Relaxed structures: P42/nmc ZrO2(001) on Fm-3m MgO(100)

5 cells of ZrO2(001) on 8 of MgO(100), with [2-10] along [001]; the film is strained by +4.1% and +4.1% in the plane and −1.4% along its normal. The learned potential PET-MAD placed the film on the substrate, for up to three pairs of terminations. DFT then relaxed up to 6 Å on each side of the interface, with the rest of the substrate held and the rest of the film rigid, and the same atoms of each slab alone.

The strained slab of P42/nmc ZrO2(001) alone (70 O and 35 Zr atoms), relaxed in r2SCAN+rVV10:
105
Lattice="5.9181 5.9181 0 -5.9181 5.9181 0 0 0 30.72" pbc="T T F"
O 1.081 1.216 6.54
O 2.264 4.767 6.54
O -1.287 5.95 6.54
O 3.447 8.318 6.54
O -0.103 9.501 6.54
Zr 1.699 3.068 7.358
Zr -1.852 4.252 7.358
Zr -5.402 5.435 7.358
Zr 2.883 6.619 7.358
Zr -0.668 7.802 7.358
O -0.166 3.386 8.148
O -3.717 4.57 8.148
O 4.568 5.753 8.148
O 1.018 6.937 8.148
O -2.533 8.12 8.148
O 2.031 4.031 9.262
O -1.52 5.215 9.262
O -5.071 6.399 9.262
O 3.215 7.583 9.262
O -0.336 8.766 9.263
Zr 0.138 4.371 10.089
Zr -3.413 5.554 10.089
Zr 4.873 6.738 10.089
Zr 1.322 7.922 10.089
Zr -2.229 9.105 10.089
O -0.195 2.538 10.957
O 4.54 4.905 10.957
O 0.989 6.088 10.957
O -2.562 7.272 10.957
O 2.172 9.639 10.957
O 2.539 3.586 11.878
O -1.012 4.769 11.878
O -4.563 5.953 11.878
O 3.722 7.137 11.878
O 0.171 8.32 11.878
Zr -1.282 2.885 12.797
Zr 3.452 5.253 12.797
Zr -0.099 6.436 12.797
Zr -3.65 7.62 12.797
Zr 1.085 9.987 12.797
O 0.494 2.296 13.788
O -3.057 3.48 13.788
O 1.678 5.847 13.788
O -1.873 7.031 13.788
O -0.689 10.582 13.788
O 2.863 3.478 14.369
O -0.688 4.662 14.369
O -4.239 5.846 14.369
O 4.046 7.029 14.369
O 0.496 8.213 14.369
Zr -0.099 0.516 15.363
Zr 1.085 4.067 15.363
Zr -2.466 5.251 15.363
Zr 2.268 7.618 15.363
Zr -1.283 8.802 15.363
O 0.494 2.293 16.355
O -3.057 3.476 16.355
O 1.677 5.844 16.355
O -1.873 7.027 16.355
O -0.69 10.578 16.355
O 2.859 3.477 16.933
O -0.692 4.66 16.933
O -4.243 5.844 16.933
O 4.042 7.027 16.933
O 0.491 8.211 16.933
Zr -1.282 2.885 17.927
Zr 3.452 5.253 17.927
Zr -0.099 6.436 17.927
Zr -3.65 7.62 17.927
Zr 1.085 9.987 17.927
O 0.391 1.981 18.84
O -3.16 3.165 18.84
O 1.575 5.532 18.84
O -1.976 6.716 18.84
O -0.792 10.267 18.84
O 2.647 2.789 19.766
O -0.904 3.972 19.766
O -4.455 5.156 19.766
O 3.831 6.34 19.766
O 0.28 7.523 19.766
Zr 0.762 3.147 20.638
Zr -2.789 4.331 20.638
Zr 5.496 5.515 20.638
Zr 1.945 6.698 20.638
Zr -1.605 7.882 20.638
O 0.46 1.311 21.455
O 1.643 4.862 21.455
O -1.907 6.046 21.455
O 2.827 8.413 21.455
O -0.724 9.597 21.455
O -0.188 3.492 22.585
O -3.739 4.676 22.585
O 4.547 5.86 22.585
O 0.996 7.043 22.585
O -2.555 8.227 22.585
Zr -0.493 1.62 23.368
Zr 0.69 5.171 23.368
Zr -2.86 6.355 23.368
Zr 1.874 8.722 23.368
Zr -1.677 9.905 23.368
O 2.385 4.602 24.192
O -1.166 5.786 24.192
O -4.716 6.97 24.192
O 3.569 8.153 24.192
O 0.018 9.337 24.192
